Relaxed structures: LiMn3S4F2

In LiMn3S4F2, one Mn atom in 9 (next to 3 F and 3 S) was replaced by Ge or Sn. All runs used one cell of 30 atoms, in which the atoms and the lattice relaxed.

Ge substituting for Mn (next to 3 F and 3 S) in LiMn3S4F2 (P-3m1), 1 in 9, spin-polarized, relaxed in r2SCAN+rVV10:
{"group": "P31m", "cell": {"a": 5.912, "c": 15.964}, "sites": [["F", "3c", 0, 0.4213, 0.7454], ["F", "3c", 0, 0.6691, 0.2545], ["Ge", "1a", 0, 0, 0.805], ["Li", "1a", 0, 0, 0.0033], ["Li", "2b", "1/3", "2/3", 0.0037], ["Mn", "1a", 0, 0, 0.1967], ["Mn", "1a", 0, 0, 0.4948], ["Mn", "2b", "1/3", "2/3", 0.1984], ["Mn", "2b", "1/3", "2/3", 0.4961], ["Mn", "2b", "1/3", "2/3", 0.8077], ["S", "3c", 0, 0.3343, 0.1069], ["S", "3c", 0, 0.3349, 0.4151], ["S", "3c", 0, 0.6692, 0.5759], ["S", "3c", 0, 0.6745, 0.8984]]}

Ge substituting for Mn (next to 3 F and 3 S) in LiMn3S4F2 (P-3m1), 1 in 9, spin-polarized, relaxed in rVV10:
{"group": "P31m", "cell": {"a": 5.972, "c": 15.905}, "sites": [["F", "3c", 0, 0.4118, 0.7443], ["F", "3c", 0, 0.6686, 0.256], ["Ge", "1a", 0, 0, 0.7961], ["Li", "1a", 0, 0, 0.0014], ["Li", "2b", "1/3", "2/3", 0.0035], ["Mn", "1a", 0, 0, 0.1968], ["Mn", "1a", 0, 0, 0.4958], ["Mn", "2b", "1/3", "2/3", 0.1984], ["Mn", "2b", "1/3", "2/3", 0.4973], ["Mn", "2b", "1/3", "2/3", 0.8089], ["S", "3c", 0, 0.3339, 0.1074], ["S", "3c", 0, 0.335, 0.4154], ["S", "3c", 0, 0.6693, 0.5778], ["S", "3c", 0, 0.6731, 0.8971]]}

Sn substituting for Mn (next to 3 F and 3 S) in LiMn3S4F2 (P-3m1), 1 in 9, spin-polarized, relaxed in r2SCAN+rVV10:
{"group": "P31m", "cell": {"a": 5.982, "c": 15.658}, "sites": [["F", "3c", 0, 0.2919, 0.74], ["F", "3c", 0, 0.6639, 0.2564], ["Li", "1a", 0, 0, 0.015], ["Li", "2b", "1/3", "2/3", 0.0049], ["Mn", "1a", 0, 0, 0.2012], ["Mn", "1a", 0, 0, 0.4998], ["Mn", "2b", "1/3", "2/3", 0.1975], ["Mn", "2b", "1/3", "2/3", 0.498], ["Mn", "2b", "1/3", "2/3", 0.7925], ["S", "3c", 0, 0.3315, 0.4175], ["S", "3c", 0, 0.3347, 0.1056], ["S", "3c", 0, 0.6476, 0.8932], ["S", "3c", 0, 0.663, 0.5802], ["Sn", "1a", 0, 0, 0.8194]]}

Sn substituting for Mn (next to 3 F and 3 S) in LiMn3S4F2 (P-3m1), 1 in 9, spin-polarized, relaxed in rVV10:
{"group": "P31m", "cell": {"a": 6.036, "c": 15.64}, "sites": [["F", "3c", 0, 0.3022, 0.7378], ["F", "3c", 0, 0.6628, 0.2576], ["Li", "1a", 0, 0, 0.0154], ["Li", "2b", "1/3", "2/3", 0.0037], ["Mn", "1a", 0, 0, 0.2038], ["Mn", "1a", 0, 0, 0.4998], ["Mn", "2b", "1/3", "2/3", 0.1979], ["Mn", "2b", "1/3", "2/3", 0.4983], ["Mn", "2b", "1/3", "2/3", 0.79], ["S", "3c", 0, 0.3315, 0.4175], ["S", "3c", 0, 0.3347, 0.1072], ["S", "3c", 0, 0.6449, 0.8936], ["S", "3c", 0, 0.6637, 0.5805], ["Sn", "1a", 0, 0, 0.8184]]}
